Relaxed structures: Fm-3m HoTe(100) on Fd-3m Si(100)

4 cells of HoTe(100) on 5 of Si(100), with [01-1] along [01-3]; the film is strained by −0.3% and −0.3% in the plane and +0.3% along its normal. The learned potential PET-MAD placed the film on the substrate, for up to three pairs of terminations. DFT then relaxed up to 6 Å on each side of the interface, with the rest of the substrate held and the rest of the film rigid, and the same atoms of each slab alone.

The interface (10 H, 16 Ho, 85 Si and 16 Te atoms), relaxed in r2SCAN+rVV10:
127
Lattice="3.8403 7.6806 0 -7.6806 3.8403 0 0 0 50.4" pbc="T T F"
H -1.918 1.659 7.237
H -5.758 5.5 7.237
H -1.918 5.5 7.237
H 1.923 5.5 7.237
H -1.918 9.34 7.237
H -5.766 3.691 8.387
H -1.926 3.691 8.387
H -5.766 7.531 8.387
H -1.926 7.531 8.387
H 1.915 7.531 8.387
Si -1.92 2.223 8.611
Si -5.761 6.063 8.611
Si -1.92 6.063 8.611
Si 1.92 6.063 8.611
Si -1.92 9.904 8.611
Si -0.001 1.895 9.902
Si -3.842 5.736 9.902
Si -0.001 5.736 9.902
Si -3.842 9.576 9.902
Si -0.001 9.576 9.902
Si -3.84 3.818 11.259
Si 0 3.818 11.259
Si -3.84 7.658 11.259
Si 0 7.658 11.259
Si -3.84 11.498 11.259
Si -5.761 3.842 12.615
Si -1.921 3.842 12.615
Si 1.92 3.842 12.615
Si -1.921 7.683 12.615
Si 1.92 7.683 12.615
Si -1.92 1.92 13.969
Si -5.76 5.76 13.969
Si -1.92 5.76 13.969
Si 1.92 5.76 13.969
Si -1.92 9.601 13.969
Si -3.84 1.92 15.327
Si 0 1.92 15.327
Si -3.84 5.76 15.327
Si 0 5.76 15.327
Si -3.84 9.601 15.327
Si 0 0 16.685
Si -3.84 3.84 16.685
Si 0 3.84 16.685
Si -3.84 7.681 16.685
Si 0 7.681 16.685
Si -5.76 3.84 18.043
Si -1.92 3.84 18.043
Si 1.92 3.84 18.043
Si -1.92 7.681 18.043
Si 1.92 7.681 18.043
Si -1.92 1.92 19.4
Si -5.76 5.76 19.4
Si -1.92 5.76 19.4
Si 1.92 5.76 19.4
Si -1.92 9.601 19.4
Si -3.84 1.92 20.758
Si 0 1.92 20.758
Si -3.84 5.76 20.758
Si 0 5.76 20.758
Si -3.84 9.601 20.758
Si 0 0 22.116
Si -3.84 3.84 22.116
Si 0 3.84 22.116
Si -3.84 7.681 22.116
Si 0 7.681 22.116
Si -5.76 3.84 23.474
Si -1.92 3.84 23.474
Si 1.92 3.84 23.474
Si -1.92 7.681 23.474
Si 1.92 7.681 23.474
Si -1.92 1.92 24.831
Si -5.76 5.76 24.831
Si -1.92 5.76 24.831
Si 1.92 5.76 24.831
Si -1.92 9.601 24.831
Si 0.011 1.968 26.158
Si -3.839 5.684 26.223
Si -0.005 5.864 26.204
Si -3.834 9.566 26.163
Si -0.014 9.595 26.217
Si -7.627 3.852 27.426
Si -0.018 3.927 27.478
Si -3.793 7.629 27.515
Si -3.874 3.762 27.66
Si -0.038 7.755 27.679
Si 1.922 3.853 28.788
Si 2.052 7.738 28.842
Si -1.861 3.805 28.922
Si -5.876 3.782 28.978
Si -2.014 7.679 29.053
Si 2.454 5.786 30.103
Si -1.056 1.909 30.201
Si -6.16 5.813 30.18
Si -2.094 5.683 30.308
Si -2.706 9.606 30.375
Ho 0.155 4.278 31.427
Ho 1.935 7.705 32.178
Ho -4.108 5.675 32.344
Ho -2.068 9.512 33.217
Te -3.04 2.884 33.281
Te -6.927 4.684 33.443
Te -0.883 6.699 33.357
Te -4.983 8.453 33.445
Ho -2.981 2.791 36.311
Ho -6.823 4.712 36.4
Ho -1.03 6.604 36.362
Ho -4.943 8.529 36.412
Te -2.035 9.488 36.514
Te -0.122 3.733 36.643
Te -3.931 5.661 36.595
Te 1.821 7.594 36.654
Te -2.994 2.785 39.377
Te -6.835 4.705 39.377
Te -1.074 6.625 39.377
Te -4.915 8.545 39.377
Ho -0.115 3.741 39.963
Ho -3.955 5.661 39.963
Ho 1.805 7.581 39.963
Ho -2.035 9.502 39.963
Ho -2.995 2.781 42.348
Ho -6.836 4.701 42.348
Ho -1.075 6.621 42.348
Ho -4.916 8.541 42.348
Te -0.114 3.742 43.071
Te -3.954 5.662 43.071
Te 1.806 7.582 43.071
Te -2.034 9.502 43.071

The strained slab of Fm-3m HoTe(100) alone (16 Ho and 16 Te atoms), relaxed in r2SCAN+rVV10:
32
Lattice="3.8403 7.6806 0 -7.6806 3.8403 0 0 0 24" pbc="T T F"
Te -2.971 2.848 7.045
Te -6.812 4.766 7.043
Te -1.051 6.686 7.041
Te -4.891 8.608 7.039
Ho -0.088 3.807 7.785
Ho -3.932 5.73 7.785
Ho 1.828 7.647 7.785
Ho -2.011 9.566 7.785
Ho -2.971 2.846 10.129
Ho -6.811 4.77 10.127
Ho -1.051 6.69 10.126
Ho -4.891 8.607 10.124
Te -0.092 3.809 10.762
Te -3.93 5.728 10.762
Te 1.83 7.648 10.762
Te -2.012 9.569 10.762
Te -2.969 2.847 13.352
Te -6.81 4.767 13.352
Te -1.049 6.688 13.352
Te -4.89 8.608 13.352
Ho -0.09 3.804 13.938
Ho -3.93 5.724 13.938
Ho 1.83 7.644 13.938
Ho -2.01 9.564 13.938
Ho -2.97 2.843 16.324
Ho -6.811 4.763 16.324
Ho -1.05 6.684 16.324
Ho -4.891 8.604 16.324
Te -0.089 3.804 17.047
Te -3.929 5.724 17.047
Te 1.831 7.644 17.047
Te -2.009 9.565 17.047
